Relaxed structures from a DFT study of O on P's site next to Zn on Ga's site in GaP (F-43m)

They can include metastable forms and reference structures, such as a clean host or a free molecule. Learned potentials proposed many of the starting structures, and made any amorphous part.

A periodic cell (Ga107OP107Zn), relaxed in HSE06:
216
Lattice="0 0 16.3558 0 16.3559 0 -16.3559 0 0" pbc="T T T"
Ga -10.901 0 0
Ga -5.449 -0.001 0.001
Ga -13.63 2.729 0
Ga -8.173 2.728 0
Ga -2.725 2.722 0.004
Ga -10.901 5.456 0.001
Ga -5.446 5.458 0.005
Ga -0.003 5.457 0.003
Ga -13.631 8.18 0.001
Ga -8.172 8.184 0.005
Ga -16.344 10.913 0.003
Ga -10.907 10.905 0.004
Ga -8.173 13.627 0.003
Ga -2.717 13.642 0.003
Ga -2.719 8.229 0.054
Ga -5.401 10.91 0.054
P -14.974 12.244 1.343
P -1.386 15.013 1.343
P -14.99 1.362 1.36
P -9.534 1.364 1.364
P -4.094 1.363 1.368
P -12.266 4.095 1.365
P -6.812 4.093 1.367
P -1.363 4.089 1.365
P -14.996 6.82 1.366
P -9.537 6.818 1.367
P -4.082 6.824 1.373
P -12.267 9.536 1.369
P -6.806 9.548 1.373
P -1.355 9.622 1.445
P -9.541 12.267 1.364
P -4.008 12.275 1.445
P -12.268 14.996 1.36
P -6.81 14.99 1.366
Zn -16.148 13.838 2.517
Ga -13.622 0.008 2.737
Ga -16.353 2.722 2.723
Ga -10.894 2.736 2.726
Ga -5.453 2.724 2.727
Ga -13.633 5.457 2.729
Ga -8.17 5.46 2.729
Ga -2.724 5.451 2.731
Ga -10.906 8.177 2.727
Ga -5.437 8.193 2.73
Ga -0.001 8.184 2.726
Ga -13.633 10.913 2.714
Ga -8.179 10.906 2.731
Ga -10.907 13.633 2.723
Ga -5.446 13.629 2.726
Ga -8.173 16.353 2.729
Ga -2.717 16.353 2.714
Ga -2.63 11 2.941
P -6.785 1.333 4.094
P -12.255 1.374 4.089
P -1.36 1.359 4.086
P -14.994 4.089 4.089
P -9.533 4.097 4.094
P -4.089 4.086 4.09
P -12.297 6.844 4.094
P -6.804 6.826 4.093
P -1.366 6.819 4.092
P -9.543 9.541 4.09
P -15.075 9.622 4.08
P -4.078 9.551 4.122
P -12.271 12.27 4.086
P -6.811 12.264 4.092
P -4.008 14.911 4.081
P -14.974 15.013 4.112
P -9.541 14.991 4.088
O -1.619 12.009 4.347
Ga -8.167 2.709 5.449
Ga -2.72 2.721 5.446
Ga -10.92 5.463 5.449
Ga -0.005 5.45 5.45
Ga -13.684 8.229 5.445
Ga -10.909 10.91 5.446
Ga -0.214 11 5.356
Ga -2.63 13.415 5.355
Ga -13.633 13.642 5.442
Ga -8.179 13.625 5.449
Ga -5.401 16.302 5.446
Ga -16.344 16.353 5.443
Ga -13.634 2.722 5.451
Ga -5.456 5.444 5.452
Ga -8.185 8.174 5.452
Ga -2.743 8.156 5.469
Ga -5.474 10.886 5.469
Ga -10.907 16.352 5.451
P -15.075 12.276 6.734
P -1.355 14.911 6.734
P -4.079 1.348 6.804
P -14.998 1.363 6.82
P -9.54 1.358 6.813
P -12.272 4.09 6.813
P -6.815 4.08 6.815
P -1.364 4.086 6.815
P -15.003 6.824 6.808
P -9.55 6.815 6.815
P -4.101 6.8 6.827
P -6.83 9.529 6.827
P -12.282 9.551 6.804
P -1.396 9.551 6.804
P -4.078 12.234 6.804
P -9.543 12.266 6.815
P -12.267 14.987 6.819
P -6.806 14.983 6.808
Ga -13.684 10.91 8.127
Ga -2.719 16.302 8.126
Ga -13.631 -0.001 8.175
Ga -10.904 2.726 8.173
Ga -5.447 2.713 8.173
Ga -0.001 2.723 8.179
Ga -8.182 5.448 8.176
Ga -2.726 5.444 8.182
Ga -13.635 5.458 8.172
Ga -10.917 8.183 8.173
Ga -5.46 8.17 8.186
Ga -0.004 8.192 8.163
Ga -8.185 10.903 8.182
Ga -2.743 10.886 8.199
Ga -10.906 13.629 8.178
Ga -5.437 13.626 8.163
Ga -0.001 13.629 8.172
Ga -8.172 16.351 8.172
P -1.368 1.333 9.511
P -12.267 1.363 9.537
P -6.813 1.358 9.539
P -14.997 4.093 9.538
P -9.543 4.087 9.541
P -4.089 4.08 9.541
P -12.272 6.817 9.539
P -6.821 6.809 9.547
P -1.367 6.825 9.53
P -15.003 9.548 9.532
P -9.55 9.541 9.541
P -12.297 12.262 9.511
P -6.804 12.263 9.53
P -1.366 12.263 9.537
P -14.996 14.99 9.536
P -9.537 14.989 9.538
P -4.082 14.983 9.532
P -4.101 9.529 9.556
Ga -10.901 -0.001 10.899
Ga -13.63 2.728 10.899
Ga -8.176 2.724 10.902
Ga -2.722 2.709 10.893
Ga -5.45 5.447 10.908
Ga -10.906 5.453 10.902
Ga -0.003 5.46 10.896
Ga -13.635 8.184 10.898
Ga -8.182 8.179 10.908
Ga -2.726 8.174 10.911
Ga -10.92 10.907 10.893
Ga -5.456 10.903 10.911
Ga -0.005 10.906 10.905
Ga -13.633 13.627 10.899
Ga -8.17 13.627 10.896
Ga -2.724 13.625 10.905
Ga -5.446 16.351 10.898
Ga -0.003 16.353 10.899
P -14.995 1.364 12.26
P -9.54 1.362 12.265
P -4.087 1.358 12.265
P -12.268 4.09 12.265
P -6.815 4.087 12.269
P -1.368 4.096 12.259
P -14.997 6.818 12.263
P -9.543 6.815 12.269
P -4.089 6.815 12.276
P -12.272 9.543 12.265
P -6.815 9.541 12.276
P -1.364 9.541 12.269
P -14.994 12.267 12.266
P -9.533 12.262 12.259
P -4.089 12.265 12.269
P -12.266 14.991 12.26
P -6.812 14.989 12.263
P -1.363 14.991 12.267
Ga -13.63 -0.001 13.627
Ga -8.173 -0.001 13.627
Ga -10.903 2.727 13.629
Ga -5.447 2.726 13.63
Ga 0 2.735 13.62
Ga -13.63 5.456 13.627
Ga -8.176 5.453 13.632
Ga -2.722 5.463 13.646
Ga -10.904 8.182 13.63
Ga -5.447 8.183 13.643
Ga -0.001 8.177 13.632
Ga -13.634 10.905 13.633
Ga -8.167 10.907 13.646
Ga -2.72 10.91 13.635
Ga -16.353 13.633 13.633
Ga -10.894 13.63 13.62
Ga -5.453 13.629 13.632
Ga -2.725 16.352 13.633
P -12.265 1.365 14.991
P -6.811 1.363 14.993
P -1.363 1.374 14.981
P -14.994 4.095 14.991
P -9.54 4.09 14.994
P -4.087 4.09 14.998
P -12.267 6.818 14.993
P -6.813 6.817 14.998
P -1.368 6.844 15.023
P -14.998 9.536 14.993
P -9.54 9.543 14.998
P -4.079 9.551 15.008
P -12.255 12.267 14.981
P -6.785 12.262 15.023
P -1.36 12.27 14.997
P -14.99 14.996 14.994
P -9.534 14.991 14.991
P -4.094 14.987 14.993
Ga -0.011 0.008 16.348
Ga -13.622 13.619 16.348

A periodic cell (Ga107OP107Zn, charge -2), relaxed in HSE06:
216
Lattice="0 0 16.3558 0 16.3559 0 -16.3559 0 0" pbc="T T T"
Ga -13.632 2.729 -0.001
Ga -0.025 5.443 0.035
Ga -10.913 5.458 0.006
Ga -8.159 8.168 0.011
Ga -10.9 10.89 0.004
Ga -5.443 10.888 0.011
Ga -0.004 10.882 0.039
Ga -13.628 13.63 0
Ga -5.369 5.455 0.085
Ga -2.714 8.131 0.083
Ga -13.682 8.172 0.051
P -14.979 1.333 1.34
P -4.104 1.343 1.349
P -1.381 4.009 1.312
P -9.551 1.371 1.362
P -12.283 4.102 1.365
P -6.818 4.084 1.362
P -15.077 6.84 1.444
P -9.541 6.815 1.368
P -12.271 9.54 1.37
P -6.786 9.51 1.376
P -1.356 9.525 1.428
P -9.531 12.25 1.368
P -14.986 12.273 1.368
P -4.09 12.28 1.354
P -12.257 14.989 1.363
P -6.827 14.987 1.36
P -1.363 14.992 1.359
P -3.949 6.718 1.518
Ga -13.622 0 2.726
Ga -2.727 0.003 2.726
Ga -16.337 2.709 2.681
Ga -10.918 2.74 2.727
Ga -5.493 2.682 2.718
Ga -13.666 5.457 2.735
Ga -8.169 5.456 2.734
Ga -10.914 8.17 2.739
Ga -5.381 8.157 2.743
Ga -13.604 10.931 2.738
Ga -8.155 10.883 2.73
Ga -2.749 10.913 2.738
Ga -10.89 13.627 2.726
Ga -5.456 13.627 2.725
Ga -0.002 13.63 2.734
Ga -8.199 16.345 2.723
Ga -0.02 8.24 2.93
Ga -2.517 5.272 2.971
P -6.846 1.333 4.092
P -12.307 1.407 4.093
P -1.375 1.377 4.079
P -4.164 4 4.089
P -9.546 4.096 4.089
P -15.111 4.169 4.058
P -12.292 6.827 4.097
P -6.797 6.809 4.089
P -9.537 9.536 4.091
P -4.036 9.516 4.089
P -14.926 9.616 4.138
P -12.246 12.288 4.099
P -6.805 12.258 4.095
P -1.355 12.269 4.097
P -14.992 15.002 4.09
P -9.556 14.999 4.096
P -4.091 14.99 4.088
O -0.912 7.438 4.357
Ga -0.663 5.566 4.759
Ga -10.925 0.034 5.445
Ga -0.014 0.017 5.44
Ga -13.712 2.814 5.428
Ga -10.921 5.463 5.446
Ga -8.163 8.17 5.448
Zn -2.508 8.206 5.359
Ga -5.407 10.871 5.427
Ga -8.18 13.623 5.449
Ga -8.181 2.732 5.451
Ga -2.767 2.716 5.476
Ga -5.422 5.447 5.459
Ga -13.679 8.15 5.518
Ga -16.338 10.929 5.499
Ga -10.903 10.896 5.459
Ga -2.722 13.626 5.454
Ga -13.62 13.651 5.458
Ga -5.463 16.342 5.453
P -1.387 4.182 6.692
P -15.131 6.742 6.68
P -3.999 6.834 6.707
P -4.109 1.334 6.831
P -15.013 1.393 6.798
P -9.552 1.378 6.815
P -12.302 4.12 6.808
P -6.816 4.09 6.813
P -9.542 6.818 6.813
P -12.263 9.54 6.823
P -6.795 9.536 6.805
P -1.315 9.577 6.845
P -14.965 12.304 6.835
P -9.537 12.263 6.82
P -4.079 12.258 6.817
P -12.264 15.019 6.819
P -6.823 14.983 6.821
P -1.362 15 6.816
Ga -0.031 2.819 8.093
Ga -13.711 5.539 8.099
Ga -2.74 5.465 8.125
Ga -5.381 8.144 8.101
Ga -16.301 8.168 8.12
Ga -13.644 0.033 8.165
Ga -8.185 0.007 8.172
Ga -5.455 2.729 8.178
Ga -10.93 2.754 8.16
Ga -8.173 5.456 8.173
Ga -10.903 8.182 8.184
Ga -13.623 10.904 8.187
Ga -8.16 10.893 8.172
Ga -2.685 10.901 8.172
Ga -16.35 13.645 8.187
Ga -10.903 13.637 8.175
Ga -5.443 13.619 8.173
Ga -2.726 16.354 8.187
P -12.274 1.382 9.536
P -6.822 1.365 9.541
P -1.358 1.406 9.502
P -15.002 4.121 9.506
P -9.551 4.099 9.534
P -4.084 4.098 9.527
P -12.283 6.817 9.525
P -6.788 6.825 9.512
P -1.357 6.825 9.504
P -14.981 9.537 9.546
P -9.528 9.54 9.547
P -4.076 9.533 9.518
P -12.259 12.275 9.547
P -6.806 12.259 9.545
P -14.99 15.018 9.542
P -9.541 14.997 9.542
P -1.355 12.28 9.553
P -4.087 14.984 9.55
Ga -10.911 0.01 10.895
Ga -5.454 0.001 10.9
Ga -0.008 0.034 10.884
Ga -8.187 2.735 10.897
Ga -2.727 2.738 10.89
Ga -13.651 2.757 10.878
Ga -10.914 5.467 10.896
Ga -5.446 5.456 10.89
Ga -0.013 5.468 10.878
Ga -13.622 8.184 10.904
Ga -8.156 8.17 10.898
Ga -2.712 8.168 10.88
Ga -16.348 10.896 10.898
Ga -10.897 10.903 10.907
Ga -5.436 10.88 10.895
Ga -13.632 13.638 10.902
Ga -8.174 13.627 10.9
Ga -2.721 13.621 10.913
P -14.995 1.383 12.259
P -9.545 1.367 12.263
P -4.09 1.369 12.258
P -12.278 4.101 12.261
P -6.818 4.096 12.258
P -1.363 4.097 12.26
P -14.997 6.818 12.263
P -9.532 6.815 12.275
P -4.082 6.816 12.263
P -12.259 9.541 12.277
P -6.798 9.528 12.277
P -1.361 9.534 12.265
P -4.081 12.244 12.275
P -14.988 12.264 12.266
P -9.534 12.266 12.271
P -12.266 14.999 12.265
P -6.813 14.989 12.267
P -1.356 14.996 12.254
Ga -13.635 0.01 13.619
Ga -8.181 0 13.625
Ga -10.911 2.736 13.619
Ga -5.457 2.734 13.624
Ga -0.005 2.739 13.631
Ga -13.641 5.459 13.635
Ga -8.157 5.458 13.649
Ga -2.724 5.453 13.634
Ga -10.908 8.174 13.646
Ga -0.005 8.172 13.636
Ga -13.63 10.9 13.638
Ga -8.171 10.892 13.629
Ga -10.903 13.63 13.629
Ga -5.45 13.613 13.625
Ga 0 13.621 13.627
Ga -2.729 16.347 13.608
Ga -5.433 8.166 13.652
Ga -2.719 10.878 13.651
P -1.362 1.337 14.964
P -12.268 1.368 14.985
P -6.821 1.364 14.987
P -15 4.1 15.006
P -9.549 4.097 14.989
P -4.091 4.085 14.991
P -12.294 6.825 15.019
P -6.771 6.795 15.036
P -1.365 6.812 15.008
P -15.001 9.54 15.004
P -9.529 9.53 15
P -4.065 9.508 15.036
P -12.26 12.264 14.997
P -6.809 12.253 14.995
P -1.356 12.254 15.007
P -14.988 14.987 14.98
P -9.54 14.991 14.993
P -4.091 14.988 14.977
Ga -2.737 2.687 16.319
Ga -2.727 13.632 16.35
Ga -5.46 16.343 16.346
Ga -0.001 16.343 16.342
Ga -10.906 0.004 16.352
Ga -8.183 2.735 16.351
Ga -8.178 13.616 16.354

A periodic cell (Ga107OP107Zn, charge -1, net moment 1 μB), relaxed in HSE06:
216
Lattice="0 0 16.3558 0 16.3559 0 -16.3559 0 0" pbc="T T T"
Ga -10.91 0 0
Ga -0.001 0.001 -0.001
Ga -13.633 2.729 0.005
Ga -5.45 5.446 0.001
Ga -0.015 5.449 0.032
Ga -10.909 5.454 0.003
Ga -8.172 8.173 0.006
Ga -2.73 8.162 0.024
Ga -10.911 10.894 0.008
Ga -5.449 10.899 0.003
Ga -0.007 10.864 0.045
Ga -13.635 13.625 0.006
Ga -8.181 13.623 0.001
Ga -2.723 13.628 0.002
Ga -13.689 8.163 0.064
P -14.997 1.362 1.36
P -9.548 1.363 1.364
P -4.093 1.356 1.358
P -12.27 4.097 1.362
P -6.819 4.084 1.36
P -1.378 4.071 1.362
P -9.542 6.816 1.366
P -4.08 6.785 1.371
P -12.277 9.534 1.375
P -6.803 9.533 1.369
P -1.366 9.487 1.43
P -14.997 12.26 1.372
P -9.541 12.259 1.368
P -4.089 12.268 1.363
P -12.27 14.99 1.366
P -6.819 14.987 1.364
P -1.363 14.994 1.364
P -15.079 6.819 1.463
Ga -13.631 0.009 2.726
Ga -2.722 0.007 2.73
Ga -16.342 2.744 2.729
Ga -10.913 2.731 2.727
Ga -5.456 2.719 2.723
Ga -13.653 5.431 2.741
Ga -8.175 5.451 2.727
Ga -10.911 8.17 2.738
Ga -5.427 8.162 2.722
Ga -13.641 10.893 2.739
Ga -8.169 10.896 2.728
Ga -2.727 10.905 2.725
Ga -10.908 13.624 2.729
Ga -5.45 13.628 2.728
Ga 0 13.632 2.732
Ga -8.187 16.35 2.726
Ga -2.677 5.464 2.774
Ga -0.116 8.117 2.949
P -12.289 1.387 4.094
P -6.824 1.355 4.086
P -1.365 1.374 4.086
P -9.543 4.093 4.089
P -4.09 4.071 4.074
P -15.07 4.161 4.087
P -12.281 6.819 4.094
P -6.805 6.811 4.087
P -14.99 9.542 4.123
P -9.538 9.539 4.09
P -4.021 9.487 4.086
P -6.791 12.245 4.093
P -12.27 12.264 4.094
P -1.357 12.265 4.094
P -14.992 14.999 4.091
P -9.545 14.987 4.093
P -4.087 14.994 4.089
O -1.145 7.228 4.306
Zn -0.121 5.661 5.331
Ga -2.503 8.117 5.336
Ga -10.912 0.018 5.446
Ga -0.004 0.015 5.448
Ga -8.172 2.734 5.449
Ga -13.69 2.786 5.42
Ga -5.42 5.449 5.436
Ga -8.17 8.172 5.448
Ga -5.407 10.864 5.444
Ga -8.164 13.621 5.449
Ga -5.452 0.001 5.451
Ga -2.723 2.744 5.466
Ga -10.914 5.458 5.45
Ga -13.625 8.185 5.494
Ga -16.334 10.922 5.474
Ga -10.894 10.909 5.455
Ga -13.624 13.642 5.454
Ga -2.72 13.632 5.451
P -1.364 4.161 6.738
P -3.989 6.819 6.729
P -15.002 1.386 6.805
P -9.542 1.373 6.812
P -4.092 1.362 6.811
P -12.287 4.101 6.806
P -6.801 4.098 6.807
P -15.014 6.838 6.794
P -9.539 6.817 6.813
P -6.798 9.532 6.806
P -1.328 9.542 6.818
P -12.246 9.558 6.826
P -14.978 12.287 6.83
P -9.529 12.27 6.817
P -4.079 12.26 6.811
P -12.264 15.006 6.817
P -6.813 14.991 6.814
P -1.361 14.999 6.815
Ga -0.032 2.786 8.118
Ga -13.66 5.487 8.147
Ga -5.388 8.163 8.119
Ga -13.639 0.022 8.168
Ga -8.179 0.004 8.172
Ga -2.726 0.009 8.177
Ga -10.917 2.741 8.164
Ga -5.447 2.729 8.174
Ga -2.711 5.431 8.154
Ga -8.168 5.455 8.171
Ga -16.313 8.185 8.183
Ga -10.899 8.18 8.183
Ga -13.62 10.91 8.187
Ga -8.163 10.898 8.174
Ga -2.713 10.893 8.166
Ga -16.354 13.642 8.184
Ga -10.9 13.636 8.176
Ga -5.446 13.625 8.172
P -12.27 1.374 9.538
P -6.816 1.365 9.536
P -1.357 1.387 9.519
P -15.001 4.101 9.521
P -9.543 4.096 9.533
P -4.09 4.097 9.538
P -12.272 6.818 9.535
P -6.783 6.822 9.51
P -1.357 6.819 9.526
P -9.53 9.542 9.543
P -4.077 9.534 9.53
P -12.259 12.275 9.549
P -6.808 12.265 9.541
P -1.358 12.264 9.537
P -14.991 15.006 9.543
P -9.538 14.998 9.541
P -4.085 14.99 9.538
P -14.982 9.558 9.561
Ga -10.908 0.006 10.9
Ga -5.451 0 10.898
Ga -0.006 0.018 10.896
Ga -13.643 2.741 10.89
Ga -8.182 2.729 10.896
Ga -2.724 2.731 10.894
Ga -10.91 5.459 10.898
Ga -5.449 5.454 10.899
Ga -0.002 5.458 10.893
Ga -13.625 8.18 10.909
Ga -8.16 8.173 10.893
Ga -2.714 8.17 10.896
Ga -16.352 10.909 10.914
Ga -10.899 10.903 10.908
Ga -5.444 10.894 10.897
Ga -13.631 13.636 10.908
Ga -8.175 13.629 10.902
Ga -2.723 13.624 10.9
P -14.995 1.373 12.266
P -9.543 1.366 12.264
P -4.088 1.363 12.259
P -12.274 4.096 12.265
P -6.819 4.092 12.261
P -1.362 4.093 12.264
P -14.994 6.817 12.269
P -9.544 6.82 12.263
P -4.085 6.816 12.266
P -12.264 9.542 12.278
P -6.807 9.537 12.268
P -1.362 9.539 12.27
P -14.99 12.27 12.278
P -9.537 12.267 12.27
P -4.084 12.259 12.266
P -12.266 14.998 12.269
P -6.813 14.992 12.265
P -1.359 14.987 12.262
Ga -13.636 0.004 13.628
Ga -8.18 0 13.627
Ga -10.911 2.729 13.625
Ga -5.453 2.726 13.623
Ga -0.003 2.734 13.635
Ga -13.637 5.455 13.639
Ga -8.183 5.453 13.625
Ga -2.725 5.451 13.632
Ga -10.915 8.173 13.648
Ga -5.446 8.173 13.635
Ga -0.004 8.172 13.637
Ga -13.634 10.898 13.644
Ga -8.177 10.897 13.631
Ga -2.723 10.896 13.638
Ga -10.906 13.629 13.632
Ga -5.451 13.623 13.627
Ga -0.003 13.621 13.643
Ga -2.725 16.35 13.621
P -12.271 1.365 14.992
P -6.817 1.362 14.99
P -1.365 1.355 14.983
P -15 4.098 15.007
P -9.547 4.092 14.989
P -4.092 4.084 14.989
P -12.297 6.822 15.025
P -6.818 6.811 14.99
P -1.365 6.811 15.003
P -15.001 9.532 15.01
P -9.54 9.537 15
P -4.082 9.533 15.005
P -1.359 12.245 15.017
P -12.267 12.265 14.999
P -6.814 12.261 14.993
P -14.994 14.991 14.995
P -9.542 14.992 14.994
P -4.088 14.987 14.988
Ga -8.184 2.726 16.354
Ga -2.729 2.719 16.352
Ga -5.454 16.35 16.354

A periodic cell (Ga107OP107Zn), relaxed in HSE06:
216
Lattice="0 0 16.3558 0 16.3559 0 -16.3559 0 0" pbc="T T T"
Ga -10.902 0.003 0.006
Ga -5.445 0.015 0.007
Ga 0.001 0.005 0.001
Ga -13.629 2.73 0.004
Ga -8.17 2.734 0.008
Ga -16.354 5.455 0.008
Ga -10.904 5.456 0.001
Ga -5.435 5.458 0.017
Ga -10.915 10.901 0.007
Ga -0.001 10.891 0.017
Ga -13.633 13.627 0.008
Ga -8.18 13.637 0.003
Ga -2.717 2.782 0.053
Ga -13.681 8.174 0.053
P -14.996 1.365 1.36
P -9.537 1.371 1.367
P -4.076 1.381 1.375
P -12.264 4.097 1.36
P -6.804 4.101 1.372
P -1.352 4.173 1.445
P -15.072 6.809 1.445
P -9.541 6.819 1.365
P -4.076 6.85 1.375
P -12.28 9.533 1.375
P -1.394 9.533 1.375
P -6.828 9.556 1.352
P -15 12.261 1.372
P -9.548 12.27 1.364
P -4.099 12.285 1.352
P -12.27 14.994 1.367
P -6.813 15.004 1.364
P -1.362 14.998 1.365
Ga -13.631 0.006 2.729
Ga -8.165 0.019 2.731
Ga -2.718 0.008 2.734
Ga -16.341 2.731 2.737
Ga -10.905 2.732 2.729
Ga -5.399 2.782 2.734
Ga -13.63 5.442 2.737
Ga -8.177 5.459 2.73
Ga -10.907 8.175 2.734
Ga -5.471 8.198 2.71
Ga -13.681 10.855 2.734
Ga -8.183 10.91 2.727
Ga -2.741 10.928 2.71
Ga -10.918 13.621 2.731
Ga -5.453 13.64 2.727
Ga -0.003 13.634 2.73
Ga -2.627 5.669 2.824
Ga -0.212 8.084 2.824
O -1.618 7.075 3.834
P -12.253 1.354 4.091
P -6.783 1.395 4.086
P -1.358 1.37 4.094
P -14.972 4.073 4.068
P -9.538 4.093 4.091
P -4.006 4.173 4.099
P -12.269 6.814 4.094
P -6.809 6.821 4.087
P -15.072 9.463 4.099
P -9.541 9.543 4.089
P -4.076 9.533 4.058
P -12.294 12.24 4.086
P -6.802 12.259 4.086
P -1.364 12.265 4.087
P -14.992 14.995 4.091
P -9.531 14.988 4.086
P -4.086 14.998 4.089
Ga -2.628 8.084 5.24
Ga -13.62 2.721 5.443
Ga -8.177 8.178 5.449
Ga -5.435 10.891 5.45
Ga -2.721 13.634 5.449
Ga -16.351 0.006 5.457
Ga -5.45 0.005 5.452
Ga -8.17 2.731 5.451
Ga -2.715 2.731 5.466
Ga -10.905 5.452 5.457
Ga -5.443 5.455 5.453
Ga -13.63 8.171 5.466
Ga -16.354 10.9 5.453
Ga -10.904 10.907 5.452
Ga -13.63 13.627 5.451
Ga -8.168 13.624 5.451
Ga -10.892 16.349 5.454
Zn -16.148 5.249 5.659
P -4.006 6.809 6.735
P -1.352 9.463 6.735
P -14.988 1.367 6.819
P -9.532 1.364 6.815
P -4.092 1.365 6.811
P -12.266 4.089 6.819
P -6.808 4.095 6.814
P -1.384 4.073 6.835
P -14.972 6.841 6.835
P -9.538 6.817 6.815
P -12.264 9.548 6.811
P -6.804 9.536 6.807
P -14.994 12.265 6.814
P -9.535 12.266 6.812
P -4.08 12.261 6.807
P -12.263 14.989 6.815
P -6.81 14.992 6.812
P -1.36 14.995 6.815
Ga -5.399 8.174 8.126
Ga -2.717 10.855 8.126
Ga -13.628 0 8.179
Ga -8.171 0 8.179
Ga -2.723 0.006 8.176
Ga -10.899 2.729 8.179
Ga -5.447 2.73 8.179
Ga -0.009 2.721 8.187
Ga -2.715 5.442 8.177
Ga -13.62 5.465 8.187
Ga -8.17 5.457 8.177
Ga -16.341 8.171 8.177
Ga -10.905 8.18 8.176
Ga -13.629 10.904 8.179
Ga -8.17 10.901 8.175
Ga -10.899 13.628 8.179
Ga -5.444 13.627 8.175
Ga 0 13.627 8.177
P -12.263 1.364 9.544
P -6.81 1.366 9.543
P -14.988 4.089 9.541
P -9.532 4.093 9.544
P -4.092 4.097 9.543
P -6.783 6.823 9.513
P -1.358 6.814 9.539
P -14.996 9.548 9.543
P -9.537 9.541 9.537
P -4.076 9.533 9.527
P -1.366 12.24 9.513
P -12.265 12.266 9.543
P -6.811 12.268 9.537
P -14.992 14.989 9.544
P -9.537 14.994 9.541
P -4.084 14.994 9.537
P -1.36 1.354 9.554
P -12.253 6.817 9.554
Ga -10.901 0.002 10.907
Ga -5.445 0.003 10.905
Ga -13.628 2.729 10.908
Ga -8.171 2.729 10.908
Ga -2.723 2.732 10.902
Ga -16.351 5.452 10.902
Ga -10.892 5.454 10.915
Ga -5.45 5.456 10.903
Ga -13.631 8.18 10.902
Ga -8.165 8.177 10.889
Ga -2.718 8.175 10.9
Ga -10.902 10.902 10.905
Ga -5.445 10.901 10.893
Ga 0.001 10.907 10.903
Ga -13.628 13.628 10.908
Ga -8.174 13.631 10.903
Ga -2.72 13.621 10.889
Ga -16.353 16.349 10.915
P -14.992 1.364 12.275
P -9.537 1.367 12.27
P -4.084 1.371 12.27
P -12.263 4.093 12.275
P -6.81 4.096 12.272
P -1.36 4.093 12.269
P -14.992 6.817 12.269
P -9.531 6.822 12.276
P -4.086 6.819 12.266
P -12.27 9.541 12.27
P -6.813 9.544 12.26
P -1.362 9.543 12.266
P -14.995 12.266 12.272
P -9.541 12.27 12.266
P -4.087 12.27 12.26
P -12.266 14.994 12.27
P -6.813 14.998 12.266
P -1.365 14.988 12.276
Ga -13.628 0 13.636
Ga -8.174 0.005 13.633
Ga -2.72 0.019 13.643
Ga -10.899 2.729 13.636
Ga -5.444 2.734 13.637
Ga 0 2.731 13.637
Ga -13.63 5.457 13.637
Ga -8.168 5.457 13.64
Ga -2.721 5.459 13.63
Ga -10.918 8.177 13.643
Ga -5.453 8.181 13.624
Ga -0.003 8.178 13.63
Ga -13.633 10.901 13.637
Ga -8.18 10.905 13.627
Ga -2.724 10.91 13.624
Ga -10.904 13.631 13.633
Ga -5.448 13.637 13.627
Ga -0.001 13.624 13.64
P -12.265 1.366 14.998
P -6.811 1.371 14.997
P -1.366 1.395 15.024
P -14.994 4.095 14.999
P -9.535 4.096 14.998
P -4.08 4.101 15.003
P -12.294 6.823 15.024
P -6.802 6.822 15.005
P -1.364 6.821 14.999
P -15 9.536 15.003
P -9.548 9.544 14.994
P -4.099 9.556 14.979
P -12.27 12.268 14.997
P -6.819 12.276 14.988
P -1.365 12.259 15.005
P -14.995 14.992 14.998
P -9.541 14.998 14.994
P -4.087 15.004 14.994
Ga -2.741 8.198 16.336
Ga -5.458 10.915 16.349
Ga -8.183 8.181 16.354
Ga -2.724 13.64 16.354
